Relaxed surfaces of AlOsTi6Ru6 (C2/m)

Miller indices refer to the conventional cell with roughly a = 13.0 Å, b = 4.3 Å, c = 9.2 Å, beta = 128.9°. A slab's termination, or an adsorbate's site, needn't be the most stable one. Unless it was free, the lattice is the bulk crystal's, which may come from another functional.

A (201) slab (8 Al, 8 Os, 48 Ru and 48 Ti atoms), relaxed in r2SCAN:
112
Lattice="4.3245 0 0 0 28.3285 0 0 0 27.759" pbc="T T F"
Al 0 28.321 7.543
Ru 0 2.619 7.823
Ru 2.162 16.931 7.831
Ti 0 5.393 7.93
Ti 2.162 19.562 7.912
Ru 0 7.787 8.232
Ru 2.162 22.006 8.214
Ti 0 10.477 8.424
Ti 2.162 24.771 8.371
Ru 2.162 27.321 8.625
Ti 2.162 1.639 8.654
Ru 0 13.045 8.658
Ti 0 15.88 8.766
Os 2.162 4.362 9.009
Os 0 18.556 8.987
Ti 2.162 6.976 9.249
Ti 0 21.188 9.226
Ru 2.162 9.606 9.442
Ru 0 23.805 9.418
Ti 2.162 12.221 9.596
Ti 0 26.362 9.606
Ru 2.162 14.833 9.886
Ru 0 0.671 10
Ti 0 3.272 10.134
Ti 2.162 17.476 10.12
Ru 0 5.912 10.426
Ru 2.162 20.102 10.399
Al 2.162 22.727 10.65
Al 0 8.532 10.677
Ru 0 11.165 10.847
Ru 2.162 25.35 10.837
Ti 0 13.817 11.014
Ti 2.162 28.014 11.072
Ru 2.162 2.299 11.317
Ru 0 16.466 11.263
Ti 2.162 4.9 11.584
Ti 0 19.099 11.564
Ru 2.162 7.545 11.828
Ru 0 21.724 11.803
Ti 2.162 10.164 11.957
Ti 0 24.334 11.95
Os 2.162 12.836 12.212
Os 0 26.997 12.246
Ti 0 1.352 12.534
Ti 2.162 15.507 12.492
Ru 0 3.972 12.741
Ru 2.162 18.131 12.699
Ti 2.162 20.783 12.933
Ti 0 6.595 12.954
Ru 0 9.22 13.205
Ru 2.162 23.396 13.19
Ti 0 11.846 13.401
Ti 2.162 26.003 13.404
Ru 2.162 0.32 13.643
Ru 0 14.486 13.597
Al 2.162 2.966 13.889
Al 0 17.13 13.87
Ru 0 19.776 14.116
Ru 2.162 5.61 14.162
Ti 2.162 8.25 14.358
Ti 0 22.422 14.355
Ru 2.162 10.876 14.554
Ru 0 25.028 14.569
Ti 2.162 13.501 14.805
Ti 0 27.642 14.826
Ru 2.162 16.124 15.018
Ru 0 1.966 15.06
Ti 2.162 18.744 15.225
Ti 0 4.589 15.267
Os 0 7.26 15.547
Os 2.162 21.427 15.513
Ti 0 9.932 15.802
Ti 2.162 24.091 15.809
Ru 0 12.551 15.931
Ru 2.162 26.701 15.956
Ti 2.162 0.997 16.195
Ti 0 15.196 16.175
Ru 0 17.797 16.442
Ru 2.162 3.63 16.496
Ti 2.162 6.279 16.745
Ti 0 20.411 16.687
Ru 2.162 8.931 16.912
Ru 0 23.075 16.922
Al 2.162 11.564 17.082
Al 0 25.698 17.109
Ru 2.162 14.184 17.333
Ru 0 28.322 17.36
Ti 0 2.62 17.639
Ti 2.162 16.824 17.625
Ru 2.162 19.425 17.759
Ru 0 5.263 17.873
Ti 0 7.875 18.163
Ti 2.162 22.062 18.153
Ru 0 10.49 18.317
Ru 2.162 24.619 18.341
Ti 0 13.12 18.51
Ti 2.162 27.236 18.533
Os 2.162 1.54 18.772
Os 0 15.735 18.75
Ti 2.162 4.216 18.993
Ru 2.162 7.051 19.101
Ti 0 18.457 19.105
Ru 0 21.103 19.134
Ti 2.162 9.619 19.335
Ti 0 23.653 19.388
Ru 2.162 12.309 19.527
Ru 0 26.419 19.545
Ti 0 0.534 19.847
Ti 2.162 14.703 19.829
Ru 0 3.165 19.928
Ru 2.162 17.477 19.936
Al 2.162 20.103 20.216

A (110) slab (3 Al, 3 Os, 18 Ru and 18 Ti atoms), relaxed in r2SCAN with the first 16 atoms held:
42
Lattice="6.8326 0 0 -1.3737 7.3634 0 0 0 26.3393" pbc="T T F"
Ti 5.448 6.079 11.04
Ru 2.041 0.365 11.325
Al 4.096 2.029 11.608
Ru -0.682 3.693 11.89
Ti 1.369 5.343 12.176
Ru 3.409 6.967 12.463
Ti -0.046 1.276 12.726
Ru 2.024 2.918 13.02
Ti 4.086 4.508 13.324
Os -0.692 6.218 13.595
Ti 2.737 0.565 13.866
Ru 4.799 2.155 14.17
Ti 0.036 3.797 14.464
Ru 2.04 5.469 14.727
Ti 4.079 7.094 15.014
Ru 0.672 1.38 15.3
Ru 2.072 6.705 7.606
Al 5.472 1.017 7.779
Ru 0.659 2.642 8.102
Ti 2.753 4.369 8.279
Ru 4.781 5.971 8.616
Ti 1.364 0.273 8.75
Ru 3.429 1.929 9.07
Ti 5.507 3.518 9.332
Os 0.68 5.199 9.621
Ti 2.734 6.904 9.898
Ru 6.17 1.138 10.253
Ti 1.397 2.78 10.458
Ru 3.405 4.442 10.757
Al 2.725 3.04 15.558
Ru 4.781 4.697 15.875
Ti 0 6.353 16.167
Ru 3.415 0.624 16.401
Ti 5.435 2.291 16.732
Ru 0.603 3.918 17.007
Ti 2.679 5.511 17.32
Os 4.707 7.203 17.526
Ti 1.301 1.546 17.822
Ru 3.454 3.103 18.016
Ti 5.372 4.756 18.351
Ru 0.714 6.631 18.499
Ti 4.113 0.737 18.821

A (10-1) slab (3 Al, 3 Os, 18 Ru and 18 Ti atoms), relaxed in r2SCAN with the first 14 atoms held:
42
Lattice="4.3245 0 0 0 10.1421 0 0 0 27.7844" pbc="T T F"
Ti 2.162 1.882 11.941
Ru 2.162 6.923 11.909
Ru 0 3.207 12.555
Ti 0 8.296 12.553
Al 2.162 4.607 13.221
Os 2.162 9.678 13.221
Ti 0 0.917 13.888
Ru 0 6.006 13.886
Ru 2.162 2.29 14.532
Ti 2.162 7.331 14.501
Ti 0 3.721 15.126
Ru 0 8.758 15.16
Ru 2.162 5.061 15.84
Ti 2.162 10.099 15.875
Ti 0 7.349 7.532
Ru 0 2.469 7.603
Ti 2.162 3.711 8.047
Ru 2.162 8.695 8.138
Al 0 0.015 8.674
Os 0 5.127 8.697
Ru 2.162 1.374 9.338
Ti 2.162 6.442 9.261
Ti 0 2.715 9.921
Ru 0 7.824 9.988
Ru 2.162 4.137 10.594
Ti 2.162 9.249 10.551
Ru 0 0.446 11.291
Ti 0 5.493 11.314
Ru 0 1.391 16.495
Ti 0 6.47 16.497
Ru 2.162 7.824 17.108
Ti 2.162 2.772 17.152
Al 0 9.216 17.737
Os 0 4.143 17.783
Ru 2.162 0.473 18.439
Ti 2.162 5.542 18.499
Ru 0 6.867 19.027
Ti 0 1.71 19.101
Ru 2.162 3.281 19.623
Ti 2.162 8.371 19.564
Ti 0 4.621 20.248
Ru 0 9.539 20.226
